Relaxed structures from a DFT study of the bcc Mo(110) / 7.1 Cl atoms per nm² / bcc W(110) junction

They can include metastable forms and reference structures, such as a clean host or a free molecule. Learned potentials proposed many of the starting structures, and made any amorphous part.

The stack (Cl4Mo42W41), relaxed in r2SCAN under constraints:
87
Lattice="7.7401 0 0 2.58 7.2974 0 0 0 36" pbc="T T F"
Mo 3.87 0 6.5
Mo 1.29 0.912 6.5
Mo 6.45 1.824 6.5
Mo 3.87 2.737 6.5
Mo 1.29 3.649 6.5
Mo 6.45 4.561 6.5
Mo 3.87 5.473 6.5
Mo 9.03 6.385 6.5
Mo 0 0 8.722
Mo 5.16 0.912 8.722
Mo 2.58 1.824 8.722
Mo 7.74 2.737 8.722
Mo 5.16 3.649 8.722
Mo 2.58 4.561 8.722
Mo 7.74 5.473 8.722
Mo 5.16 6.385 8.722
Mo 6.45 1.826 10.947
Mo 6.449 4.547 10.945
Mo 3.867 5.474 10.949
Mo 9.046 6.383 10.946
Mo 6.464 7.278 10.923
Mo 1.3 0.93 10.954
Mo 3.851 2.731 10.956
Mo 9.02 3.662 10.964
Mo 2.558 1.854 13.01
Mo 5.172 0.889 13.085
Mo 5.191 3.648 13.132
Mo 7.734 5.483 13.133
Mo 5.176 6.367 13.082
Mo 2.569 7.268 13.132
Mo 7.712 2.75 13.205
Mo 2.577 4.592 13.207
Cl 4.894 1.062 15.447
Mo 8.88 3.855 15.444
Cl 5.102 6.682 15.446
Cl 7.984 1.151 15.467
Cl 3.992 3.8 15.463
Mo 6.484 4.669 15.453
Mo 8.917 6.388 15.453
Mo 7.72 2.733 17.689
Mo 2.587 4.575 17.69
Mo 5.177 0.872 17.812
Mo 5.204 3.632 17.765
W 7.742 5.468 17.755
Mo 5.188 6.354 17.814
Mo 2.578 7.249 17.766
Mo 2.571 1.833 17.879
W 1.29 3.644 19.943
W 1.306 0.907 19.956
W 6.462 1.808 19.961
W 3.867 2.716 19.955
W 6.46 4.53 19.967
W 3.877 5.453 19.959
W 9.052 6.364 19.967
W 6.472 7.263 19.984
W 5.172 0.899 22.212
W 2.59 1.806 22.204
W 7.754 2.717 22.208
W 5.172 3.63 22.213
W 2.591 4.538 22.208
W 7.75 5.455 22.213
W 5.165 6.367 22.211
W 2.59 7.277 22.213
W 1.3 0.893 24.458
W 6.462 1.807 24.457
W 3.881 2.718 24.458
W 1.301 3.63 24.453
W 6.46 4.543 24.454
W 3.879 5.454 24.457
W 9.04 6.367 24.453
W 6.46 7.279 24.455
W 5.17 0.894 26.706
W 2.59 1.807 26.706
W 7.75 2.719 26.706
W 5.17 3.631 26.706
W 2.59 4.543 26.706
W 7.75 5.455 26.706
W 5.17 6.368 26.706
W 2.59 7.28 26.706
W 1.3 0.894 28.952
W 6.46 1.807 28.952
W 3.88 2.719 28.952
W 1.3 3.631 28.952
W 6.46 4.543 28.952
W 3.88 5.455 28.952
W 9.04 6.368 28.952
W 6.46 7.28 28.952

The stack (Cl4Mo43W40), relaxed in r2SCAN under constraints:
87
Lattice="7.7401 0 0 2.58 7.2974 0 0 0 36" pbc="T T F"
Mo 3.87 0 6.5
Mo 1.29 0.912 6.5
Mo 6.45 1.824 6.5
Mo 3.87 2.737 6.5
Mo 1.29 3.649 6.5
Mo 6.45 4.561 6.5
Mo 3.87 5.473 6.5
Mo 9.03 6.385 6.5
Mo 0 0 8.722
Mo 5.16 0.912 8.722
Mo 2.58 1.824 8.722
Mo 7.74 2.737 8.722
Mo 5.16 3.649 8.722
Mo 2.58 4.561 8.722
Mo 7.74 5.473 8.722
Mo 5.16 6.385 8.722
Mo 3.855 0.003 10.945
Mo 1.293 0.912 10.95
Mo 6.451 1.839 10.945
Mo 6.45 4.559 10.948
Mo 9.016 6.405 10.922
Mo 3.88 2.723 10.964
Mo 1.309 3.654 10.956
Mo 3.86 5.455 10.954
Mo 2.601 4.533 13.008
Mo 7.723 0.019 13.082
Mo 5.165 0.903 13.133
Mo 7.709 2.736 13.134
Mo 7.728 5.496 13.085
Mo 5.171 6.415 13.133
Mo 2.583 1.792 13.208
Mo 5.19 3.634 13.208
Mo 6.415 1.711 15.448
Cl 4.913 5.226 15.45
Cl 8.006 5.322 15.445
Cl 2.637 6.998 15.445
Mo 6.564 7.291 15.447
Mo 4.021 2.523 15.453
Cl 1.173 2.584 15.454
Mo 2.582 1.791 17.692
Mo 5.188 3.632 17.693
Mo 7.722 0.013 17.813
Mo 5.168 0.896 17.758
Mo 7.709 2.738 17.763
Mo 7.73 5.494 17.811
Mo 5.166 6.411 17.764
Mo 2.599 4.53 17.878
W 3.878 2.721 19.943
W 3.857 0.001 19.963
W 1.291 0.911 19.957
W 6.448 1.834 19.963
W 1.301 3.649 19.954
W 6.447 4.557 19.959
W 3.863 5.458 19.956
W 9.017 6.399 19.983
W 5.159 0.909 22.21
W 2.578 1.826 22.206
W 7.736 2.735 22.211
W 5.155 3.648 22.206
W 2.578 4.559 22.204
W 7.736 5.467 22.21
W 5.159 6.385 22.211
W 2.583 7.296 22.209
W 1.29 0.911 24.456
W 6.448 1.821 24.451
W 3.868 2.735 24.451
W 9.028 3.646 24.456
W 6.447 4.557 24.455
W 3.869 5.471 24.456
W 9.028 6.383 24.453
W 6.449 7.295 24.451
W 5.159 0.909 26.704
W 2.579 1.822 26.704
W 7.739 2.734 26.704
W 5.159 3.646 26.704
W 2.579 4.558 26.704
W 7.739 5.47 26.704
W 5.159 6.382 26.704
W 2.579 7.295 26.704
W 1.289 0.909 28.95
W 6.449 1.822 28.95
W 3.869 2.734 28.95
W 1.289 3.646 28.95
W 6.449 4.558 28.95
W 3.869 5.47 28.95
W 9.029 6.382 28.95
W 6.449 7.295 28.95

One of the parted halves (Cl2Mo32), relaxed in r2SCAN with the first 16 atoms held:
34
Lattice="7.7401 0 0 2.58 7.2974 0 0 0 36" pbc="T T F"
Mo 3.87 0 6.5
Mo 1.29 0.912 6.5
Mo 6.45 1.824 6.5
Mo 3.87 2.737 6.5
Mo 1.29 3.649 6.5
Mo 6.45 4.561 6.5
Mo 3.87 5.473 6.5
Mo 9.03 6.385 6.5
Mo 0 0 8.722
Mo 5.16 0.912 8.722
Mo 2.58 1.824 8.722
Mo 7.74 2.737 8.722
Mo 5.16 3.649 8.722
Mo 2.58 4.561 8.722
Mo 7.74 5.473 8.722
Mo 5.16 6.385 8.722
Mo 3.882 2.742 10.949
Mo 1.31 3.654 10.929
Mo 9.01 6.38 10.929
Mo 6.438 7.292 10.948
Mo 1.29 0.917 10.968
Mo 6.45 1.819 10.968
Mo 6.453 4.551 10.955
Mo 3.868 5.483 10.955
Mo 5.236 0.884 13.096
Mo 2.503 1.853 13.096
Mo 7.723 2.781 13.104
Mo 5.101 3.707 13.122
Mo 2.574 4.517 13.068
Mo 7.746 5.517 13.067
Mo 5.219 6.327 13.122
Mo 2.597 7.252 13.104
Cl 1.717 0.334 15.033
Cl 6.023 2.402 15.033

One of the parted halves (Cl2Mo11W41), relaxed in r2SCAN with the first 16 atoms held:
54
Lattice="7.7401 0 0 2.58 7.2974 0 0 0 36" pbc="T T F"
W 5.143 0.89 26.748
W 2.563 1.802 26.748
W 7.723 2.714 26.748
W 5.143 3.626 26.748
W 2.563 4.538 26.748
W 7.723 5.451 26.748
W 5.143 6.363 26.748
W 10.303 7.275 26.748
W 1.273 0.89 28.994
W 6.433 1.802 28.994
W 3.853 2.714 28.994
W 9.013 3.626 28.994
W 6.433 4.538 28.994
W 3.853 5.451 28.994
W 9.013 6.363 28.994
W 6.433 7.275 28.994
Cl 2.125 5.187 13.761
Cl 2.608 1.735 14.688
Mo 9.044 3.799 15.713
Mo 8.928 6.373 15.692
Mo 6.595 4.559 15.765
Mo 6.494 7.213 15.762
Mo 5.114 0.903 17.757
Mo 2.52 1.814 17.791
Mo 7.704 2.658 17.794
Mo 5.183 3.649 17.81
Mo 2.565 4.538 17.764
W 7.73 5.437 17.805
Mo 5.138 6.371 17.768
Mo 10.26 7.255 17.815
W 1.289 0.895 20.005
W 6.437 1.804 20.021
W 3.842 2.711 19.994
W 9.009 3.631 19.996
W 6.421 4.534 20.01
W 3.852 5.452 20.029
W 9.021 6.37 20.014
W 6.437 7.268 19.993
W 2.564 1.802 22.24
W 5.142 0.892 22.255
W 7.721 2.71 22.252
W 5.141 3.622 22.26
W 2.566 4.538 22.252
W 7.722 5.45 22.262
W 5.138 6.36 22.254
W 10.305 7.278 22.259
W 1.273 0.89 24.497
W 6.433 1.802 24.497
W 3.853 2.714 24.497
W 9.015 3.624 24.5
W 6.434 4.539 24.495
W 3.854 5.451 24.497
W 9.011 6.361 24.495
W 6.432 7.278 24.499

One of the parted halves (ClMo32), relaxed in r2SCAN with the first 16 atoms held:
33
Lattice="7.7401 0 0 2.58 7.2974 0 0 0 36" pbc="T T F"
Mo 3.87 0 6.5
Mo 1.29 0.912 6.5
Mo 6.45 1.824 6.5
Mo 3.87 2.737 6.5
Mo 1.29 3.649 6.5
Mo 6.45 4.561 6.5
Mo 3.87 5.473 6.5
Mo 9.03 6.385 6.5
Mo 0 0 8.722
Mo 5.16 0.912 8.722
Mo 2.58 1.824 8.722
Mo 7.74 2.737 8.722
Mo 5.16 3.649 8.722
Mo 2.58 4.561 8.722
Mo 7.74 5.473 8.722
Mo 5.16 6.385 8.722
Mo 3.878 2.751 10.93
Mo 6.451 4.561 10.939
Mo 9.014 6.383 10.93
Mo 3.86 0.008 10.962
Mo 1.292 0.911 10.971
Mo 6.449 1.819 10.954
Mo 1.294 3.647 10.954
Mo 3.864 5.483 10.963
Mo 7.714 0.028 13.112
Mo 5.196 0.907 13.068
Mo 2.562 1.859 13.113
Mo 7.693 2.804 13.072
Mo 5.139 3.653 13.074
Mo 2.573 4.528 13.068
Mo 7.74 5.496 13.074
Mo 5.203 6.324 13.115
Cl 1.685 0.358 15.009

One of the parted halves (Cl3Mo11W41), relaxed in r2SCAN with the first 16 atoms held:
55
Lattice="7.7401 0 0 2.58 7.2974 0 0 0 36" pbc="T T F"
W 5.143 0.89 26.748
W 2.563 1.802 26.748
W 7.723 2.714 26.748
W 5.143 3.626 26.748
W 2.563 4.538 26.748
W 7.723 5.451 26.748
W 5.143 6.363 26.748
W 10.303 7.275 26.748
W 1.273 0.89 28.994
W 6.433 1.802 28.994
W 3.853 2.714 28.994
W 9.013 3.626 28.994
W 6.433 4.538 28.994
W 3.853 5.451 28.994
W 9.013 6.363 28.994
W 6.433 7.275 28.994
Cl 5.548 0.58 13.875
Cl 2.411 5.028 13.877
Cl 2.396 1.684 14.946
Mo 9.024 6.373 15.636
Mo 9.044 3.825 15.734
Mo 6.626 7.236 15.735
Mo 6.607 4.657 15.754
Mo 2.508 1.764 17.718
Mo 5.132 0.891 17.772
Mo 7.68 2.667 17.812
Mo 5.176 3.649 17.807
Mo 2.563 4.529 17.773
W 7.729 5.454 17.808
Mo 5.085 6.336 17.812
Mo 10.272 7.252 17.824
W 1.288 0.899 20.01
W 6.438 1.805 20.023
W 3.844 2.707 19.988
W 9.013 3.625 19.99
W 6.421 4.529 20.011
W 3.858 5.453 20.025
W 9.021 6.367 20.021
W 6.432 7.274 19.99
W 2.564 1.802 22.238
W 5.142 0.891 22.255
W 7.719 2.709 22.255
W 5.139 3.622 22.26
W 2.565 4.535 22.254
W 7.721 5.448 22.26
W 5.138 6.359 22.254
W 10.306 7.277 22.258
W 1.274 0.89 24.497
W 6.434 1.802 24.495
W 3.852 2.713 24.499
W 9.016 3.624 24.499
W 6.435 4.539 24.497
W 3.854 5.452 24.495
W 9.01 6.36 24.497
W 6.433 7.278 24.499

One of the parted halves (Cl3Mo32), relaxed in r2SCAN with the first 16 atoms held:
35
Lattice="7.7401 0 0 2.58 7.2974 0 0 0 36" pbc="T T F"
Mo 3.87 0 6.5
Mo 1.29 0.912 6.5
Mo 6.45 1.824 6.5
Mo 3.87 2.737 6.5
Mo 1.29 3.649 6.5
Mo 6.45 4.561 6.5
Mo 3.87 5.473 6.5
Mo 9.03 6.385 6.5
Mo 0 0 8.722
Mo 5.16 0.912 8.722
Mo 2.58 1.824 8.722
Mo 7.74 2.737 8.722
Mo 5.16 3.649 8.722
Mo 2.58 4.561 8.722
Mo 7.74 5.473 8.722
Mo 5.16 6.385 8.722
Mo 3.882 2.75 10.934
Mo 1.298 3.66 10.942
Mo 6.437 4.558 10.933
Mo 6.431 7.292 10.94
Mo 1.3 0.926 10.953
Mo 6.449 1.818 10.961
Mo 3.854 5.491 10.986
Mo 9.018 6.384 10.956
Mo 5.183 0.956 13.053
Mo 2.497 1.865 13.1
Mo 7.691 2.727 13.051
Mo 5.113 3.715 13.139
Mo 2.607 4.443 13.116
Mo 7.727 5.564 13.097
Mo 5.256 6.322 13.114
Mo 2.582 7.294 13.197
Cl 1.842 0.369 15.036
Cl 6.034 2.409 15.048
Cl 9.357 5.686 15.03

One of the parted halves (ClMo32), relaxed in r2SCAN with the first 16 atoms held:
33
Lattice="7.7401 0 0 2.58 7.2974 0 0 0 36" pbc="T T F"
Mo 3.87 0 6.5
Mo 1.29 0.912 6.5
Mo 6.45 1.824 6.5
Mo 3.87 2.737 6.5
Mo 1.29 3.649 6.5
Mo 6.45 4.561 6.5
Mo 3.87 5.473 6.5
Mo 9.03 6.385 6.5
Mo 0 0 8.722
Mo 5.16 0.912 8.722
Mo 2.58 1.824 8.722
Mo 7.74 2.737 8.722
Mo 5.16 3.649 8.722
Mo 2.58 4.561 8.722
Mo 7.74 5.473 8.722
Mo 5.16 6.385 8.722
Mo 3.877 0.014 10.929
Mo 6.45 1.823 10.939
Mo 9.013 3.646 10.928
Mo 1.295 0.911 10.954
Mo 3.865 2.748 10.963
Mo 6.441 4.569 10.962
Mo 3.872 5.471 10.971
Mo 9.031 6.38 10.954
Mo 7.694 0.068 13.073
Mo 5.139 0.917 13.074
Mo 2.574 1.793 13.068
Mo 7.739 2.758 13.073
Mo 5.205 3.588 13.116
Mo 2.551 4.586 13.112
Mo 7.777 5.469 13.068
Mo 5.142 6.42 13.112
Cl 4.261 4.919 15.008

One of the parted halves (Cl3Mo11W41), relaxed in r2SCAN with the first 16 atoms held:
55
Lattice="7.7401 0 0 2.58 7.2974 0 0 0 36" pbc="T T F"
W 5.143 0.89 26.748
W 2.563 1.802 26.748
W 7.723 2.714 26.748
W 5.143 3.626 26.748
W 2.563 4.538 26.748
W 7.723 5.451 26.748
W 5.143 6.363 26.748
W 10.303 7.275 26.748
W 1.273 0.89 28.994
W 6.433 1.802 28.994
W 3.853 2.714 28.994
W 9.013 3.626 28.994
W 6.433 4.538 28.994
W 3.853 5.451 28.994
W 9.013 6.363 28.994
W 6.433 7.275 28.994
Cl 1.983 5.181 13.759
Cl 5.723 5.72 13.759
Cl 2.563 1.802 14.874
Mo 9.011 3.796 15.735
Mo 6.575 4.527 15.71
Mo 8.872 6.374 15.71
Mo 6.436 7.105 15.735
Mo 2.563 1.802 17.722
Mo 5.152 0.94 17.804
Mo 7.715 2.664 17.804
Mo 5.178 3.639 17.815
Mo 2.567 4.55 17.78
W 7.724 5.451 17.82
Mo 5.14 6.351 17.78
Mo 10.269 7.262 17.815
W 1.29 0.89 19.999
W 6.433 1.802 20.012
W 3.837 2.713 19.999
W 9.013 3.625 19.994
W 6.423 4.535 20.013
W 3.853 5.45 20.032
W 9.024 6.366 20.013
W 6.434 7.276 19.994
W 2.563 1.802 22.239
W 5.144 0.892 22.254
W 7.723 2.712 22.254
W 5.141 3.621 22.26
W 2.567 4.541 22.255
W 7.723 5.451 22.26
W 5.14 6.36 22.255
W 10.305 7.281 22.26
W 1.274 0.89 24.497
W 6.433 1.802 24.497
W 3.852 2.714 24.497
W 9.014 3.623 24.499
W 6.435 4.54 24.497
W 3.853 5.451 24.494
W 9.011 6.361 24.497
W 6.432 7.278 24.499

One of the parted halves (Cl2Mo32), relaxed in r2SCAN with the first 16 atoms held:
34
Lattice="7.7401 0 0 2.58 7.2974 0 0 0 36" pbc="T T F"
Mo 3.87 0 6.5
Mo 1.29 0.912 6.5
Mo 6.45 1.824 6.5
Mo 3.87 2.737 6.5
Mo 1.29 3.649 6.5
Mo 6.45 4.561 6.5
Mo 3.87 5.473 6.5
Mo 9.03 6.385 6.5
Mo 0 0 8.722
Mo 5.16 0.912 8.722
Mo 2.58 1.824 8.722
Mo 7.74 2.737 8.722
Mo 5.16 3.649 8.722
Mo 2.58 4.561 8.722
Mo 7.74 5.473 8.722
Mo 5.16 6.385 8.722
Mo 3.882 0.005 10.948
Mo 1.311 0.918 10.928
Mo 9.009 3.643 10.928
Mo 6.438 4.556 10.947
Mo 6.452 1.813 10.954
Mo 3.868 2.747 10.955
Mo 3.87 5.479 10.969
Mo 9.031 6.38 10.969
Mo 7.726 0.048 13.106
Mo 5.098 0.969 13.12
Mo 2.573 1.78 13.067
Mo 7.745 2.779 13.067
Mo 5.22 3.591 13.12
Mo 2.594 4.512 13.106
Mo 7.815 5.444 13.095
Mo 5.082 6.413 13.096
Cl 4.292 4.892 15.031
Cl 8.608 6.964 15.03

One of the parted halves (Cl2Mo11W41), relaxed in r2SCAN with the first 16 atoms held:
54
Lattice="7.7401 0 0 2.58 7.2974 0 0 0 36" pbc="T T F"
W 5.143 0.89 26.748
W 2.563 1.802 26.748
W 7.723 2.714 26.748
W 5.143 3.626 26.748
W 2.563 4.538 26.748
W 7.723 5.451 26.748
W 5.143 6.363 26.748
W 10.303 7.275 26.748
W 1.273 0.89 28.994
W 6.433 1.802 28.994
W 3.853 2.714 28.994
W 9.013 3.626 28.994
W 6.433 4.538 28.994
W 3.853 5.451 28.994
W 9.013 6.363 28.994
W 6.433 7.275 28.994
Cl 2.127 5.186 13.763
Cl 2.608 1.736 14.69
Mo 9.044 3.797 15.715
Mo 8.928 6.372 15.692
Mo 6.593 4.558 15.767
Mo 6.491 7.215 15.763
Mo 5.113 0.903 17.756
Mo 2.519 1.814 17.791
Mo 7.704 2.658 17.794
Mo 5.183 3.649 17.811
Mo 2.565 4.537 17.764
W 7.73 5.437 17.805
Mo 5.138 6.372 17.769
Mo 10.259 7.254 17.815
W 1.288 0.895 20.005
W 6.437 1.804 20.021
W 3.841 2.711 19.994
W 9.008 3.631 19.996
W 6.421 4.534 20.01
W 3.852 5.452 20.029
W 9.021 6.37 20.014
W 6.437 7.268 19.993
W 2.564 1.802 22.24
W 5.142 0.892 22.255
W 7.721 2.711 22.252
W 5.14 3.622 22.26
W 2.566 4.538 22.252
W 7.722 5.45 22.262
W 5.138 6.36 22.254
W 10.305 7.278 22.259
W 1.273 0.89 24.497
W 6.433 1.802 24.497
W 3.852 2.714 24.497
W 9.015 3.624 24.5
W 6.434 4.539 24.495
W 3.854 5.451 24.497
W 9.011 6.361 24.495
W 6.432 7.278 24.499

One of the parted halves (Cl3Mo32), relaxed in r2SCAN with the first 16 atoms held:
35
Lattice="7.7401 0 0 2.58 7.2974 0 0 0 36" pbc="T T F"
Mo 3.87 0 6.5
Mo 1.29 0.912 6.5
Mo 6.45 1.824 6.5
Mo 3.87 2.737 6.5
Mo 1.29 3.649 6.5
Mo 6.45 4.561 6.5
Mo 3.87 5.473 6.5
Mo 9.03 6.385 6.5
Mo 0 0 8.722
Mo 5.16 0.912 8.722
Mo 2.58 1.824 8.722
Mo 7.74 2.737 8.722
Mo 5.16 3.649 8.722
Mo 2.58 4.561 8.722
Mo 7.74 5.473 8.722
Mo 5.16 6.385 8.722
Mo 3.882 2.75 10.934
Mo 1.298 3.66 10.942
Mo 6.436 4.558 10.933
Mo 6.431 7.292 10.94
Mo 1.299 0.926 10.953
Mo 6.449 1.818 10.961
Mo 3.854 5.491 10.986
Mo 9.018 6.384 10.956
Mo 5.183 0.956 13.053
Mo 2.497 1.865 13.1
Mo 7.691 2.728 13.051
Mo 5.113 3.715 13.139
Mo 2.607 4.444 13.116
Mo 7.727 5.563 13.097
Mo 5.256 6.323 13.114
Mo 2.582 7.294 13.197
Cl 1.842 0.37 15.036
Cl 6.034 2.409 15.048
Cl 9.357 5.686 15.031

One of the parted halves (ClMo11W41), relaxed in r2SCAN with the first 16 atoms held:
53
Lattice="7.7401 0 0 2.58 7.2974 0 0 0 36" pbc="T T F"
W 5.143 0.89 26.748
W 2.563 1.802 26.748
W 7.723 2.714 26.748
W 5.143 3.626 26.748
W 2.563 4.538 26.748
W 7.723 5.451 26.748
W 5.143 6.363 26.748
W 10.303 7.275 26.748
W 1.273 0.89 28.994
W 6.433 1.802 28.994
W 3.853 2.714 28.994
W 9.013 3.626 28.994
W 6.433 4.538 28.994
W 3.853 5.451 28.994
W 9.013 6.363 28.994
W 6.433 7.275 28.994
Cl 2.567 1.807 14.599
Mo 8.972 3.684 15.75
Mo 6.473 7.22 15.75
Mo 6.521 4.599 15.754
Mo 8.925 6.303 15.755
Mo 5.125 0.903 17.753
Mo 2.564 1.804 17.831
Mo 7.742 2.703 17.752
Mo 5.188 3.658 17.812
Mo 2.569 4.518 17.757
W 7.724 5.452 17.799
Mo 5.139 6.386 17.756
Mo 10.259 7.245 17.812
W 1.282 0.897 20
W 6.434 1.803 20.026
W 3.845 2.708 20
W 9.007 3.635 19.994
W 6.423 4.532 20.012
W 3.853 5.451 20.026
W 9.023 6.371 20.012
W 6.439 7.267 19.994
W 2.563 1.802 22.242
W 5.145 0.894 22.253
W 7.722 2.711 22.253
W 5.141 3.624 22.26
W 2.568 4.539 22.252
W 7.723 5.451 22.262
W 5.139 6.363 22.252
W 10.306 7.278 22.26
W 1.273 0.89 24.497
W 6.433 1.802 24.496
W 3.853 2.714 24.497
W 9.015 3.624 24.5
W 6.434 4.54 24.494
W 3.853 5.451 24.497
W 9.012 6.362 24.494
W 6.432 7.277 24.5

One of the parted halves (Cl3Mo43), relaxed in r2SCAN with the first 16 atoms held:
46
Lattice="7.7401 0 0 2.58 7.2974 0 0 0 36" pbc="T T F"
Mo 3.87 0 6.5
Mo 1.29 0.912 6.5
Mo 6.45 1.824 6.5
Mo 3.87 2.737 6.5
Mo 1.29 3.649 6.5
Mo 6.45 4.561 6.5
Mo 3.87 5.473 6.5
Mo 9.03 6.385 6.5
Mo 0 0 8.722
Mo 5.16 0.912 8.722
Mo 2.58 1.824 8.722
Mo 7.74 2.737 8.722
Mo 5.16 3.649 8.722
Mo 2.58 4.561 8.722
Mo 7.74 5.473 8.722
Mo 5.16 6.385 8.722
Mo 1.291 0.907 10.947
Mo 6.449 1.823 10.943
Mo 3.87 5.468 10.926
Mo 9.029 6.384 10.929
Mo 3.884 0 10.952
Mo 3.867 2.734 10.955
Mo 9.015 3.648 10.953
Mo 6.451 4.569 10.951
Mo 7.724 0.032 13.139
Mo 2.577 4.561 13.135
Mo 5.18 0.917 13.184
Mo 2.591 1.83 13.151
Mo 7.714 2.722 13.191
Mo 5.167 3.604 13.167
Mo 7.727 5.467 13.189
Mo 5.157 6.394 13.158
Mo 3.879 5.433 15.247
Mo 1.279 0.921 15.347
Mo 1.339 3.643 15.308
Mo 3.859 2.702 15.355
Mo 6.571 4.604 15.394
Mo 9.026 6.464 15.406
Mo 6.372 7.284 15.356
Mo 2.666 4.544 17.335
Mo 2.694 7.2 17.342
Mo 7.835 5.427 17.377
Mo 4.929 6.322 17.38
Cl 4.211 2.655 17.843
Cl 8.877 3.989 19.155
Cl 6.354 6.16 19.3

One of the parted halves (ClW41), relaxed in r2SCAN with the first 16 atoms held:
42
Lattice="7.7401 0 0 2.58 7.2974 0 0 0 36" pbc="T T F"
W 5.143 0.89 26.748
W 2.563 1.802 26.748
W 7.723 2.714 26.748
W 5.143 3.626 26.748
W 2.563 4.538 26.748
W 7.723 5.451 26.748
W 5.143 6.363 26.748
W 10.303 7.275 26.748
W 1.273 0.89 28.994
W 6.433 1.802 28.994
W 3.853 2.714 28.994
W 9.013 3.626 28.994
W 6.433 4.538 28.994
W 3.853 5.451 28.994
W 9.013 6.363 28.994
W 6.433 7.275 28.994
Cl 8.159 1.986 18.06
W 7.643 5.565 18.242
W 8.98 3.692 19.896
W 6.418 1.843 20.022
W 6.456 7.282 19.976
W 1.312 0.84 20.065
W 3.868 2.717 20.102
W 6.391 4.559 20.086
W 3.821 5.447 20.079
W 9.01 6.374 20.081
W 2.557 1.81 22.219
W 7.718 2.719 22.218
W 2.559 4.553 22.249
W 0.006 0.006 22.269
W 5.146 0.893 22.26
W 5.119 3.601 22.276
W 7.728 5.452 22.271
W 5.14 6.356 22.255
W 1.27 0.894 24.494
W 6.434 1.803 24.501
W 3.85 2.716 24.502
W 9.015 3.623 24.491
W 6.431 4.533 24.505
W 3.854 5.453 24.503
W 9.015 6.363 24.507
W 6.43 7.279 24.492

One of the parted halves (Cl4Mo43), relaxed in r2SCAN with the first 16 atoms held:
47
Lattice="7.7401 0 0 2.58 7.2974 0 0 0 36" pbc="T T F"
Mo 3.87 0 6.5
Mo 1.29 0.912 6.5
Mo 6.45 1.824 6.5
Mo 3.87 2.737 6.5
Mo 1.29 3.649 6.5
Mo 6.45 4.561 6.5
Mo 3.87 5.473 6.5
Mo 9.03 6.385 6.5
Mo 0 0 8.722
Mo 5.16 0.912 8.722
Mo 2.58 1.824 8.722
Mo 7.74 2.737 8.722
Mo 5.16 3.649 8.722
Mo 2.58 4.561 8.722
Mo 7.74 5.473 8.722
Mo 5.16 6.385 8.722
Mo 1.291 0.907 10.947
Mo 6.449 1.823 10.944
Mo 6.451 4.571 10.95
Mo 3.869 5.471 10.929
Mo 9.029 6.383 10.928
Mo 3.884 0.002 10.952
Mo 3.866 2.736 10.953
Mo 9.015 3.648 10.953
Mo 7.72 0.033 13.145
Mo 2.578 4.561 13.138
Mo 5.179 0.921 13.177
Mo 2.588 1.83 13.155
Mo 7.711 2.725 13.187
Mo 5.166 3.603 13.164
Mo 7.726 5.466 13.19
Mo 5.161 6.394 13.159
Mo 3.878 5.428 15.246
Mo 1.278 0.925 15.34
Mo 3.874 2.687 15.348
Mo 1.334 3.648 15.307
Mo 6.577 4.595 15.403
Mo 9.031 6.464 15.385
Mo 6.37 7.278 15.353
Mo 2.669 4.519 17.332
Mo 7.87 5.453 17.385
Mo 4.945 6.281 17.363
Mo 2.679 7.211 17.394
Cl 4.187 2.637 17.819
Cl 7.146 1.047 19.247
Cl 8.965 4.158 19.221
Cl 6.326 6.111 19.287

One of the parted halves (Cl2Mo43), relaxed in r2SCAN with the first 16 atoms held:
45
Lattice="7.7401 0 0 2.58 7.2974 0 0 0 36" pbc="T T F"
Mo 3.87 0 6.5
Mo 1.29 0.912 6.5
Mo 6.45 1.824 6.5
Mo 3.87 2.737 6.5
Mo 1.29 3.649 6.5
Mo 6.45 4.561 6.5
Mo 3.87 5.473 6.5
Mo 9.03 6.385 6.5
Mo 0 0 8.722
Mo 5.16 0.912 8.722
Mo 2.58 1.824 8.722
Mo 7.74 2.737 8.722
Mo 5.16 3.649 8.722
Mo 2.58 4.561 8.722
Mo 7.74 5.473 8.722
Mo 5.16 6.385 8.722
Mo 1.286 0.911 10.944
Mo 6.448 1.823 10.948
Mo 6.45 4.566 10.945
Mo 3.869 5.465 10.927
Mo 9.029 6.382 10.922
Mo 3.877 0.001 10.954
Mo 3.868 2.735 10.954
Mo 9.018 3.645 10.959
Mo 7.741 0.028 13.149
Mo 2.577 4.564 13.13
Mo 5.157 6.399 13.14
Mo 5.182 0.92 13.169
Mo 2.596 1.833 13.17
Mo 7.705 2.722 13.195
Mo 5.161 3.61 13.185
Mo 7.724 5.47 13.178
Mo 3.858 2.639 15.329
Mo 1.316 3.657 15.306
Mo 3.852 5.423 15.307
Mo 6.363 7.259 15.35
Mo 1.284 0.94 15.357
Mo 6.554 4.621 15.366
Mo 9.041 6.504 15.367
Mo 2.62 4.568 17.3
Mo 7.882 5.546 17.313
Mo 4.962 6.368 17.394
Mo 2.713 7.206 17.365
Cl 3.977 2.682 17.973
Cl 6.513 6.086 19.292

One of the parted halves (Cl2W41), relaxed in r2SCAN with the first 16 atoms held:
43
Lattice="7.7401 0 0 2.58 7.2974 0 0 0 36" pbc="T T F"
W 5.143 0.89 26.748
W 2.563 1.802 26.748
W 7.723 2.714 26.748
W 5.143 3.626 26.748
W 2.563 4.538 26.748
W 7.723 5.451 26.748
W 5.143 6.363 26.748
W 10.303 7.275 26.748
W 1.273 0.89 28.994
W 6.433 1.802 28.994
W 3.853 2.714 28.994
W 9.013 3.626 28.994
W 6.433 4.538 28.994
W 3.853 5.451 28.994
W 9.013 6.363 28.994
W 6.433 7.275 28.994
Cl 8.101 1.949 18.077
Cl 3.158 3.93 18.082
W 7.581 5.65 18.24
W 8.952 3.709 19.813
W 3.837 -0.001 19.998
W 1.293 0.808 20.072
W 6.429 1.873 20.05
W 3.922 2.667 20.073
W 6.409 4.584 20.095
W 3.787 5.479 20.053
W 8.977 6.404 20.094
W 2.551 1.82 22.209
W 7.715 2.72 22.225
W 2.56 4.55 22.226
W 5.143 0.896 22.269
W 5.117 3.611 22.275
W 7.725 5.449 22.267
W 5.138 6.366 22.269
W 2.585 7.295 22.274
W 1.27 0.894 24.495
W 6.434 1.804 24.504
W 3.849 2.718 24.495
W 9.015 3.624 24.489
W 6.432 4.534 24.506
W 3.851 5.452 24.504
W 9.016 6.362 24.506
W 6.431 7.279 24.491
